Relaxed structures: In0.75Ga0.25As0.8125Sb0.1875/AlSb on InAs(001)

Each layer is strained to the substrate's lattice, and an alloy is one quasirandom cell.

A superlattice of the two layers (Al24As20Ga6In18Sb28), relaxed in r2SCAN:
96
Lattice="8.6069 0 0 0 8.6069 0 0 0 36.8045" pbc="T T T"
Ga 4.426 4.269 0.7
In 8.484 4.277 0.696
In 4.324 0.019 0.751
In 8.584 0.025 0.752
As 2.149 0.002 2.235
Sb 2.24 4.302 2.181
As 6.452 0.097 2.296
As 6.359 4.194 2.268
Ga 6.427 2.122 3.728
In 6.431 6.461 3.712
In 2.155 2.067 3.829
In 2.158 6.541 3.83
As 4.43 2.087 5.211
As 8.461 2.098 5.186
As 4.339 6.518 5.297
As 8.558 6.51 5.271
In 4.381 4.282 6.665
In 8.521 4.283 6.657
In 4.371 0.02 6.882
In 8.524 0.02 6.879
As 2.156 0.007 8.331
Sb 2.146 4.292 8.275
As 6.435 0.001 8.534
Sb 6.454 4.307 8.503
In 2.174 2.084 9.935
Ga 6.439 2.059 9.927
In 2.173 6.518 9.941
Ga 6.44 6.551 9.941
As 8.496 2.096 11.296
As 8.486 6.51 11.329
As 4.424 2.193 11.379
As 4.436 6.41 11.41
Ga 4.465 4.281 12.762
In 8.46 4.285 12.755
In 4.365 0.017 12.909
In 8.542 0.02 12.91
Sb 2.248 4.306 14.191
As 2.15 0.002 14.339
As 6.365 4.204 14.369
As 6.451 0.098 14.509
In 2.162 2.108 15.893
Ga 6.427 2.172 15.87
In 6.432 6.426 15.859
In 2.165 6.506 15.894
As 4.402 2.153 17.349
As 8.496 2.171 17.308
As 8.593 6.447 17.395
As 4.31 6.462 17.436
Al 8.566 0.02 18.647
Al 4.341 0.02 18.686
Al 4.319 4.291 18.682
Al 8.587 4.292 18.666
Sb 2.14 0.027 20.186
Sb 2.146 4.283 20.207
Sb 6.458 4.305 20.249
Sb 6.464 0.005 20.264
Al 2.148 6.464 21.747
Al 2.148 2.149 21.786
Al 6.459 2.157 21.807
Al 6.458 6.456 21.802
Sb 0.014 6.456 23.343
Sb 4.29 6.457 23.338
Sb 0.006 2.154 23.358
Sb 4.298 2.153 23.352
Al 0.006 4.308 24.911
Al 4.3 4.308 24.91
Al 0.005 8.605 24.909
Al 4.301 8.605 24.908
Sb 2.153 0.001 26.472
Sb 6.457 -0.001 26.467
Sb 2.152 4.304 26.475
Sb 6.459 4.305 26.471
Al 6.461 2.15 28.036
Al 2.151 2.151 28.033
Al 2.151 6.457 28.03
Al 6.461 6.458 28.034
Sb 0.008 2.144 29.606
Sb 4.301 2.152 29.589
Sb 0.007 6.463 29.599
Sb 4.303 6.455 29.582
Al 4.305 4.308 31.143
Al 4.295 8.602 31.142
Al 0.007 4.308 31.153
Al 0.018 8.602 31.183
Sb 2.16 4.315 32.713
Sb 6.456 4.308 32.697
Sb 6.436 8.6 32.697
Sb 2.181 8.592 32.759
Al 6.438 2.149 34.243
Al 2.182 2.174 34.282
Al 2.184 6.429 34.333
Al 6.438 6.456 34.263
Sb 8.597 2.135 35.746
Sb 4.329 2.224 35.846
Sb 8.578 6.469 35.798
Sb 4.35 6.37 35.899
